Relaxed crystal structures

AgFe2GaTe4 (I-42m), relaxed in r2SCAN+rVV10:
{"group": "I-42m", "cell": {"a": 6.126, "c": 12.267}, "sites": [["Ag", "2a", 0, 0, 0], ["Fe", "4d", 0, 0.5, 0.25], ["Ga", "2b", 0, 0, 0.5], ["Te", "8i", 0.2412, 0.2412, 0.37]]}

CuCo2InTe4 (I-42m), relaxed in r2SCAN+rVV10:
{"group": "I-42m", "cell": {"a": 6.071, "c": 12}, "sites": [["Cu", "2a", 0, 0, 0], ["Co", "4d", 0, 0.5, 0.25], ["In", "2b", 0, 0, 0.5], ["Te", "8i", 0.268, 0.268, 0.3672]]}

NaLiFe2Te4 (I-42m), relaxed in r2SCAN+rVV10:
{"group": "I-42m", "cell": {"a": 6.035, "c": 13.488}, "sites": [["Na", "2a", 0, 0, 0], ["Fe", "4d", 0, 0.5, 0.25], ["Li", "2b", 0, 0, 0.5], ["Te", "8i", 0.2312, 0.2312, 0.3559]]}

KMn2InTe4 (I-42m), relaxed in r2SCAN+rVV10:
{"group": "I-42m", "cell": {"a": 7.314, "c": 10.225}, "sites": [["K", "2a", 0, 0, 0], ["Mn", "4d", 0, 0.5, 0.25], ["In", "2b", 0, 0, 0.5], ["Te", "8i", 0.2181, 0.2181, 0.343]]}

AgInCr2Te4 (I-42m), relaxed in r2SCAN+rVV10:
{"group": "I-42m", "cell": {"a": 6.368, "c": 12.457}, "sites": [["Ag", "2a", 0, 0, 0], ["Cr", "4d", 0, 0.5, 0.25], ["In", "2b", 0, 0, 0.5], ["Te", "8i", 0.253, 0.253, 0.3678]]}

CuMn2GaTe4 (I-42m), relaxed in r2SCAN+rVV10:
{"group": "I-42m", "cell": {"a": 6.09, "c": 12.387}, "sites": [["Cu", "2a", 0, 0, 0], ["Mn", "4d", 0, 0.5, 0.25], ["Ga", "2b", 0, 0, 0.5], ["Te", "8i", 0.254, 0.254, 0.3811]]}

HgMn3Te4 (I-42m), relaxed in r2SCAN+rVV10:
{"group": "I-42m", "cell": {"a": 6.338, "c": 12.639}, "sites": [["Hg", "2a", 0, 0, 0], ["Mn", "4d", 0, 0.5, 0.25], ["Mn", "2b", 0, 0, 0.5], ["Te", "8i", 0.2413, 0.2413, 0.3712]]}
